Relaxed crystal structures

Ba2MnS3 (Pnma), relaxed in r2SCAN:
{"group": "Pnma", "cell": {"a": 8.858, "b": 4.317, "c": 17.159}, "sites": [["Ba", "4c", 0.0824, 0.25, 0.2136], ["Ba", "4c", 0.2416, 0.25, 0.9561], ["Mn", "4c", 0.1267, 0.25, 0.6328], ["S", "4c", -0.0056, 0.25, 0.3987], ["S", "4c", 0.1793, 0.25, 0.7706], ["S", "4c", 0.3704, 0.25, 0.5725]]}

MnFe2Al3 (Pmmm), relaxed in r2SCAN:
{"group": "Pmmm", "cell": {"a": 2.679, "b": 3.636, "c": 8.099}, "sites": [["Mn", "1a", 0, 0, 0], ["Fe", "2q", 0, 0, 0.3295], ["Al", "1h", 0.5, 0.5, 0.5], ["Al", "2t", 0.5, 0.5, 0.1678]]}

MnFe2Al3 (P4/mmm), no spin, relaxed in r2SCAN:
{"group": "P4/mmm", "cell": {"a": 2.843, "c": 8.67}, "sites": [["Mn", "1a", 0, 0, 0], ["Fe", "2g", 0, 0, 0.3352], ["Al", "1d", 0.5, 0.5, 0.5], ["Al", "2h", 0.5, 0.5, 0.1755]]}

MnFe2Al3 (P4/mmm), relaxed in PBEsol:
{"group": "P4/mmm", "cell": {"a": 2.834, "c": 8.851}, "sites": [["Mn", "1a", 0, 0, 0], ["Fe", "2g", 0, 0, 0.3398], ["Al", "1d", 0.5, 0.5, 0.5], ["Al", "2h", 0.5, 0.5, 0.1812]]}
